Relaxed structures from a DFT study of AlMe2Cl adsorbed on bare β-Si3N4(10-10)

They can include metastable forms and reference structures, such as a clean host or a free molecule. Learned potentials proposed many of the starting structures, and made any amorphous part.

A slab (AlC2ClH18N48Si36), relaxed in r2SCAN+rVV10 with the first 48 atoms held:
106
Lattice="11.5584 0 0 -1.5723 11.451 0 0 0 27" pbc="T T F"
H 10.957 0.417 5
H 8.768 2.325 5
H 6.58 4.234 5
H 4.391 6.143 5
H 2.203 8.051 5
H 0.014 9.96 5
H 4.838 0.961 6.159
H 2.649 2.869 6.159
H 0.461 4.778 6.159
H 9.831 6.686 6.159
H 7.642 8.595 6.159
H 5.454 10.504 6.159
Si 10.872 0.317 6.477
Si 8.683 2.225 6.477
Si 6.495 4.134 6.477
Si 4.306 6.042 6.477
Si 2.118 7.951 6.477
Si -0.071 9.859 6.477
N 5.232 0.477 6.955
N 9.247 0.663 6.975
N 3.044 2.386 6.955
N 7.058 2.571 6.975
N 0.855 4.294 6.955
N 4.87 4.48 6.975
N 10.225 6.203 6.955
N 2.681 6.388 6.975
N 8.037 8.111 6.955
N 0.493 8.297 6.975
N 5.848 10.02 6.955
N 9.863 10.205 6.975
N 0.355 1.511 7.179
N 9.725 3.42 7.179
N 7.536 5.328 7.179
N 5.348 7.237 7.179
N 3.159 9.145 7.179
N 0.971 11.054 7.179
Si 1.998 1.187 7.629
Si -0.191 3.095 7.629
Si 9.18 5.003 7.629
Si 6.991 6.912 7.629
Si 4.803 8.82 7.629
Si 2.614 10.729 7.629
Si 6.138 1.516 7.997
Si 3.95 3.425 7.997
Si 1.761 5.333 7.997
Si -0.427 7.242 7.997
Si 8.943 9.15 7.997
Si 6.754 11.059 7.997
N 7.248 0.6 8.924
N 5.096 2.542 8.93
N 2.878 4.421 8.929
N 0.697 6.323 8.925
N 10.071 8.244 8.931
N 7.863 10.115 8.925
N 2.783 10.88 9.347
N 2.124 1.274 9.363
N 9.281 5.115 9.364
N 7.099 7.023 9.374
N 4.914 8.93 9.371
N -0.257 2.995 9.464
Si 8.381 6.277 10.339
Si 6.182 8.178 10.31
Si 3.94 10.062 10.325
Si 3.368 0.475 10.35
Si 1.238 2.387 10.391
Si 10.517 4.393 10.389
Si 7.373 0.7 10.647
Si 5.107 2.548 10.688
Si 2.929 4.49 10.692
Si 0.756 6.434 10.696
Si 10.165 8.288 10.703
Si 7.993 10.269 10.65
Si 10.233 1.769 10.802
N 9.118 0.513 10.868
N 6.841 2.32 11.074
N 4.655 4.235 11.061
N 2.488 6.164 11.06
N 0.301 8.071 11.075
N 9.656 9.963 11.068
Si 5.728 5.456 11.179
Si 3.54 7.402 11.228
N 0.197 1.261 11.319
N 9.525 3.215 11.328
Si 7.915 3.537 11.262
N 7.346 5.099 11.308
N 5.176 7.023 11.278
N 2.955 8.944 11.293
N 0.794 10.788 11.303
Si -0.805 11.164 11.257
N 4.212 1.402 11.382
N 1.998 3.381 11.396
N -0.167 5.293 11.381
N 9.127 7.242 11.388
N 6.939 9.204 11.388
N 4.898 10.956 11.383
Si 1.312 9.22 11.789
Al 5.873 10.034 12.775
H 4.158 8.08 13.606
H 8.285 0.908 13.663
H 8.04 11.208 13.675
Cl 1.232 9.107 13.825
C 6.959 11.304 13.832
C 4.933 8.768 13.959
H 5.698 8.146 14.44
H 4.455 9.34 14.761
H 6.793 11.124 14.899

A slab (AlC2ClH18N48Si36), relaxed in r2SCAN+rVV10 with the first 48 atoms held:
106
Lattice="11.5584 0 0 -1.5723 11.451 0 0 0 27" pbc="T T F"
H 10.957 0.417 5
H 8.768 2.325 5
H 6.58 4.234 5
H 4.391 6.143 5
H 2.203 8.051 5
H 0.014 9.96 5
H 4.838 0.961 6.159
H 2.649 2.869 6.159
H 0.461 4.778 6.159
H 9.831 6.686 6.159
H 7.642 8.595 6.159
H 5.454 10.504 6.159
Si 10.872 0.317 6.477
Si 8.683 2.225 6.477
Si 6.495 4.134 6.477
Si 4.306 6.042 6.477
Si 2.118 7.951 6.477
Si -0.071 9.859 6.477
N 5.232 0.477 6.955
N 9.247 0.663 6.975
N 3.044 2.386 6.955
N 7.058 2.571 6.975
N 0.855 4.294 6.955
N 4.87 4.48 6.975
N 10.225 6.203 6.955
N 2.681 6.388 6.975
N 8.037 8.111 6.955
N 0.493 8.297 6.975
N 5.848 10.02 6.955
N 9.863 10.205 6.975
N 0.355 1.511 7.179
N 9.725 3.42 7.179
N 7.536 5.328 7.179
N 5.348 7.237 7.179
N 3.159 9.145 7.179
N 0.971 11.054 7.179
Si 1.998 1.187 7.629
Si -0.191 3.095 7.629
Si 9.18 5.003 7.629
Si 6.991 6.912 7.629
Si 4.803 8.82 7.629
Si 2.614 10.729 7.629
Si 6.138 1.516 7.997
Si 3.95 3.425 7.997
Si 1.761 5.333 7.997
Si -0.427 7.242 7.997
Si 8.943 9.15 7.997
Si 6.754 11.059 7.997
N 7.284 0.617 8.921
N 5.074 2.526 8.908
N 2.89 4.42 8.925
N 0.683 6.321 8.919
N 10.064 8.226 8.909
N 7.875 10.155 8.929
N -0.051 3.224 9.351
N 7.122 7.064 9.364
N 4.935 8.964 9.361
N 2.795 10.864 9.352
N 1.966 1.109 9.458
N 9.114 4.922 9.473
Si 6.122 8.133 10.299
Si 3.885 9.967 10.344
Si 3.438 0.465 10.411
Si 1.171 2.477 10.374
Si 10.629 4.342 10.384
Si 8.352 6.344 10.407
Si 7.324 0.756 10.625
Si 8.047 10.23 10.635
Si 5.168 2.621 10.657
Si 2.942 4.537 10.695
Si 0.805 6.473 10.696
Si 10.236 8.349 10.668
Si 8.053 3.71 10.786
Si -0.66 11.297 10.824
N 6.939 2.443 10.899
N 9.753 10.06 10.912
N 0.348 8.119 11.047
N 4.678 4.269 11.054
N 2.505 6.187 11.056
N 9.008 0.389 11.17
N 0.156 1.298 11.302
Si 10.11 1.629 11.328
N 9.576 3.183 11.314
N 7.36 5.158 11.332
Si 5.738 5.489 11.279
N 5.176 7.049 11.323
N 0.852 10.822 11.319
N 4.852 10.985 11.35
N 4.319 1.442 11.36
N 2.051 3.363 11.381
N -0.197 5.367 11.369
N 9.156 7.347 11.371
N 6.961 9.166 11.368
N 3.006 8.93 11.455
Si 3.513 7.326 11.782
Si 1.318 9.257 11.895
Al 5.942 10.138 12.532
C 1.026 9.203 13.717
Cl 3.605 7.011 13.831
H 0.015 9.582 13.898
H 1.078 8.196 14.128
H 1.726 9.844 14.257
C 6.059 10.267 14.444
H 7.071 10.073 14.804
H 5.737 11.246 14.805
H 5.405 9.521 14.905

A slab (AlC2ClH18N48Si36), relaxed in r2SCAN+rVV10 with the first 48 atoms held:
106
Lattice="11.5584 0 0 -1.5723 11.451 0 0 0 27" pbc="T T F"
H 10.957 0.417 5
H 8.768 2.325 5
H 6.58 4.234 5
H 4.391 6.143 5
H 2.203 8.051 5
H 0.014 9.96 5
H 4.838 0.961 6.159
H 2.649 2.869 6.159
H 0.461 4.778 6.159
H 9.831 6.686 6.159
H 7.642 8.595 6.159
H 5.454 10.504 6.159
Si 10.872 0.317 6.477
Si 8.683 2.225 6.477
Si 6.495 4.134 6.477
Si 4.306 6.042 6.477
Si 2.118 7.951 6.477
Si -0.071 9.859 6.477
N 5.232 0.477 6.955
N 9.247 0.663 6.975
N 3.044 2.386 6.955
N 7.058 2.571 6.975
N 0.855 4.294 6.955
N 4.87 4.48 6.975
N 10.225 6.203 6.955
N 2.681 6.388 6.975
N 8.037 8.111 6.955
N 0.493 8.297 6.975
N 5.848 10.02 6.955
N 9.863 10.205 6.975
N 0.355 1.511 7.179
N 9.725 3.42 7.179
N 7.536 5.328 7.179
N 5.348 7.237 7.179
N 3.159 9.145 7.179
N 0.971 11.054 7.179
Si 1.998 1.187 7.629
Si -0.191 3.095 7.629
Si 9.18 5.003 7.629
Si 6.991 6.912 7.629
Si 4.803 8.82 7.629
Si 2.614 10.729 7.629
Si 6.138 1.516 7.997
Si 3.95 3.425 7.997
Si 1.761 5.333 7.997
Si -0.427 7.242 7.997
Si 8.943 9.15 7.997
Si 6.754 11.059 7.997
N 7.271 0.608 8.92
N 5.058 2.504 8.931
N 2.893 4.428 8.933
N 0.679 6.313 8.918
N 10.06 8.228 8.92
N 7.899 10.173 8.928
N 2.117 1.272 9.38
N -0.071 3.18 9.368
N 7.08 7.025 9.365
N 4.92 8.967 9.36
N 2.759 10.851 9.362
N 9.104 4.898 9.469
Si 3.344 0.46 10.309
Si 1.209 2.456 10.347
Si 3.899 9.951 10.34
Si 10.616 4.333 10.389
Si 8.313 6.315 10.392
Si 6.124 8.161 10.351
Si 7.372 0.708 10.624
Si 5.179 2.645 10.641
Si 2.924 4.541 10.706
Si 0.804 6.455 10.692
Si 10.192 8.288 10.685
Si 7.946 10.173 10.684
Si 8.039 3.687 10.808
N 6.916 2.399 10.95
N 0.324 8.1 11.029
N 9.039 0.413 11.068
N 4.662 4.243 11.076
N 2.498 6.195 11.077
N 9.675 9.968 11.052
Si 10.12 1.635 11.224
Si 5.717 5.491 11.243
Si -0.789 11.177 11.186
N 0.179 1.278 11.309
N 9.569 3.182 11.33
N 7.328 5.123 11.325
N 5.134 7.022 11.299
N 4.277 1.422 11.377
N 2.072 3.333 11.387
N -0.156 5.319 11.368
N 9.189 7.219 11.383
N 6.922 9.138 11.377
N 0.828 10.845 11.359
N 4.747 11.07 11.356
N 2.978 8.953 11.468
Si 3.515 7.337 11.809
Si 1.292 9.213 11.869
Al 5.218 0.402 12.561
C 0.94 9.155 13.686
H -0.087 9.503 13.843
Cl 3.569 7.046 13.855
H 0.99 8.136 14.069
H 1.604 9.781 14.285
C 5.198 0.36 14.48
H 4.227 0.638 14.89
H 5.931 1.071 14.873
H 3.903 10.824 14.856

A slab (AlC2ClH18N48Si36), relaxed in r2SCAN+rVV10 with the first 48 atoms held:
106
Lattice="11.5584 0 0 -1.5723 11.451 0 0 0 27" pbc="T T F"
H 10.957 0.417 5
H 8.768 2.325 5
H 6.58 4.234 5
H 4.391 6.143 5
H 2.203 8.051 5
H 0.014 9.96 5
H 4.838 0.961 6.159
H 2.649 2.869 6.159
H 0.461 4.778 6.159
H 9.831 6.686 6.159
H 7.642 8.595 6.159
H 5.454 10.504 6.159
Si 10.872 0.317 6.477
Si 8.683 2.225 6.477
Si 6.495 4.134 6.477
Si 4.306 6.042 6.477
Si 2.118 7.951 6.477
Si -0.071 9.859 6.477
N 5.232 0.477 6.955
N 9.247 0.663 6.975
N 3.044 2.386 6.955
N 7.058 2.571 6.975
N 0.855 4.294 6.955
N 4.87 4.48 6.975
N 10.225 6.203 6.955
N 2.681 6.388 6.975
N 8.037 8.111 6.955
N 0.493 8.297 6.975
N 5.848 10.02 6.955
N 9.863 10.205 6.975
N 0.355 1.511 7.179
N 9.725 3.42 7.179
N 7.536 5.328 7.179
N 5.348 7.237 7.179
N 3.159 9.145 7.179
N 0.971 11.054 7.179
Si 1.998 1.187 7.629
Si -0.191 3.095 7.629
Si 9.18 5.003 7.629
Si 6.991 6.912 7.629
Si 4.803 8.82 7.629
Si 2.614 10.729 7.629
Si 6.138 1.516 7.997
Si 3.95 3.425 7.997
Si 1.761 5.333 7.997
Si -0.427 7.242 7.997
Si 8.943 9.15 7.997
Si 6.754 11.059 7.997
N 7.247 0.573 8.926
N 5.059 2.509 8.924
N 2.908 4.45 8.93
N 0.689 6.33 8.929
N 10.067 8.232 8.925
N 7.882 10.153 8.93
N 2.167 1.338 9.347
N -0.064 3.183 9.363
N 7.092 7.023 9.364
N 4.91 8.932 9.374
N 2.726 10.839 9.371
N 9.113 4.903 9.464
Si 3.324 0.52 10.325
Si 6.192 8.186 10.339
Si 3.994 10.086 10.31
Si 1.179 2.384 10.35
Si 10.608 4.295 10.391
Si 8.329 6.301 10.389
Si 5.185 2.609 10.647
Si 7.377 0.727 10.65
Si 2.919 4.457 10.688
Si 0.741 6.399 10.692
Si 10.126 8.343 10.696
Si 7.977 10.197 10.703
Si 8.045 3.678 10.802
N 6.93 2.422 10.868
N 9.041 0.42 11.068
N 4.653 4.229 11.074
N 2.466 6.144 11.061
N 0.3 8.073 11.06
N 9.671 9.98 11.075
Si 3.539 7.365 11.18
Si 1.351 9.311 11.227
N 0.178 1.245 11.303
Si 10.137 1.621 11.257
N 9.567 3.169 11.32
N 7.337 5.123 11.328
Si 5.727 5.445 11.261
N 5.157 7.008 11.308
N 2.988 8.931 11.278
N 0.767 10.852 11.292
N 4.282 1.414 11.384
N 2.024 3.311 11.382
N -0.19 5.29 11.396
N 9.203 7.202 11.381
N 6.939 9.15 11.388
N 4.751 11.112 11.387
Si -0.877 11.129 11.79
Al 5.258 0.491 12.775
H 1.959 10.001 13.608
H 7.425 1.668 13.671
H 6.098 2.817 13.66
C 6.345 1.763 13.83
Cl -0.955 11.018 13.825
C 2.755 10.667 13.957
H 3.521 10.023 14.405
H 2.307 11.229 14.784
H 6.181 1.583 14.897

A slab (AlC2ClH18N48Si36), relaxed in r2SCAN+rVV10 with the first 48 atoms held:
106
Lattice="11.5584 0 0 -1.5723 11.451 0 0 0 27" pbc="T T F"
H 10.957 0.417 5
H 8.768 2.325 5
H 6.58 4.234 5
H 4.391 6.143 5
H 2.203 8.051 5
H 0.014 9.96 5
H 4.838 0.961 6.159
H 2.649 2.869 6.159
H 0.461 4.778 6.159
H 9.831 6.686 6.159
H 7.642 8.595 6.159
H 5.454 10.504 6.159
Si 10.872 0.317 6.477
Si 8.683 2.225 6.477
Si 6.495 4.134 6.477
Si 4.306 6.042 6.477
Si 2.118 7.951 6.477
Si -0.071 9.859 6.477
N 5.232 0.477 6.955
N 9.247 0.663 6.975
N 3.044 2.386 6.955
N 7.058 2.571 6.975
N 0.855 4.294 6.955
N 4.87 4.48 6.975
N 10.225 6.203 6.955
N 2.681 6.388 6.975
N 8.037 8.111 6.955
N 0.493 8.297 6.975
N 5.848 10.02 6.955
N 9.863 10.205 6.975
N 0.355 1.511 7.179
N 9.725 3.42 7.179
N 7.536 5.328 7.179
N 5.348 7.237 7.179
N 3.159 9.145 7.179
N 0.971 11.054 7.179
Si 1.998 1.187 7.629
Si -0.191 3.095 7.629
Si 9.18 5.003 7.629
Si 6.991 6.912 7.629
Si 4.803 8.82 7.629
Si 2.614 10.729 7.629
Si 6.138 1.516 7.997
Si 3.95 3.425 7.997
Si 1.761 5.333 7.997
Si -0.427 7.242 7.997
Si 8.943 9.15 7.997
Si 6.754 11.059 7.997
N 7.258 0.597 8.916
N 5.076 2.532 8.908
N 2.898 4.431 8.925
N 0.69 6.328 8.923
N 10.068 8.228 8.907
N 7.858 10.125 8.919
N 2.812 10.906 9.342
N -0.047 3.226 9.356
N 7.131 7.069 9.365
N 4.923 8.939 9.376
N 1.973 1.122 9.459
N 9.128 4.931 9.472
Si 6.198 8.196 10.313
Si 3.959 10.08 10.331
Si 3.438 0.483 10.405
Si 1.171 2.477 10.385
Si 10.624 4.338 10.392
Si 8.364 6.343 10.401
Si 7.366 0.749 10.634
Si 8.035 10.265 10.636
Si 5.187 2.61 10.656
Si 2.957 4.506 10.685
Si 0.766 6.467 10.692
Si 10.214 8.366 10.665
Si 8.062 3.704 10.818
N 6.95 2.443 10.894
N 9.752 10.072 10.899
Si -0.671 11.307 10.855
N 9.073 0.459 10.973
N 4.685 4.268 11.049
N 2.502 6.183 11.044
N 0.337 8.118 11.041
Si 3.554 7.425 11.213
N 0.183 1.316 11.34
Si 10.131 1.649 11.346
N 9.589 3.207 11.345
N 7.369 5.164 11.337
Si 5.752 5.479 11.263
N 5.192 7.047 11.293
N 2.977 8.967 11.304
N 0.854 10.823 11.319
N 4.307 1.457 11.364
N 2.044 3.378 11.389
N -0.187 5.351 11.383
N 9.171 7.335 11.37
N 6.976 9.212 11.391
N 4.906 10.997 11.384
Si 1.328 9.258 11.807
Al 5.911 10.079 12.767
H 4.207 8.141 13.628
H 8.315 0.951 13.653
H 8.083 11.239 13.662
Cl 1.252 9.075 13.833
C 7.004 11.351 13.836
C 4.977 8.835 13.976
H 5.743 8.225 14.47
H 4.496 9.421 14.767
H 6.859 11.19 14.909
